Relaxed point defects in Na6Li14Si5O20 (P1)

Each is one defect in a periodic cell, named by the atoms that it adds and removes. Nearby atoms may have rearranged, and its site needn't be the most stable one. Unless it was free, the lattice is the bulk crystal's, which may come from another functional.

One interstitial O atom (Li14Na6O21Si5), relaxed in r2SCAN with the lattice free:
46
Lattice="-7.0902 0.1021 -0.2079 -5.1657 -0.4676 -8.3722 -4.9762 -8.0391 0.0578" pbc="T T T"
O -8.715 -1.716 -8.379
Li -12.112 -6.136 -8.348
O -13.762 -7.107 -8.164
O -9.037 -4.927 -7.68
Na -9.172 -7.559 -7.563
Li -12.493 -3.817 -7.588
O -11.946 -1.909 -7.643
Si -8.55 -0.434 -7.388
Li -8.42 -3.211 -7.207
O -6.956 -0.451 -6.834
O -11.566 -5.267 -6.631
Si -9.973 -5.005 -6.33
Si -6.004 -1.743 -6.313
O -6.87 -3.096 -6.151
O -9.529 -0.449 -6.118
Li -10.619 -1.971 -5.957
Na -6.988 -5.832 -5.726
O -9.784 -3.605 -5.501
Li -11.197 -7.095 -5.365
O -9.429 -6.273 -5.445
O -5.295 -1.199 -4.986
Li -8.814 -7.96 -4.684
Li -8.055 -3.315 -4.613
Na -11.924 -4.314 -4.265
Na -8.395 -0.567 -4.176
O -12.092 -6.762 -3.777
Li -8.999 -5.683 -3.562
O -7.21 -4.669 -3.469
O -8.069 -7.349 -3.059
Li -5.369 -1.291 -3.115
O -3.364 -0.781 -3.01
O -7.933 -2.259 -2.865
Li -6.648 -6.265 -2.691
Si -11.422 -6.612 -2.299
O -10.412 -5.315 -2.282
Si -7.098 -3.519 -2.278
O -5.512 -3.081 -2.032
Na -3.034 -2.765 -1.988
O -10.785 -7.986 -1.704
Li -8.914 -7.788 -1.462
O -5.583 -6.346 -1.079
Na -1.035 -0.762 -0.953
Li -4.803 -4.554 -0.935
O -7.747 -4.072 -0.887
Li -9.361 -5.08 -0.65
Li -5.451 -1.578 -0.635
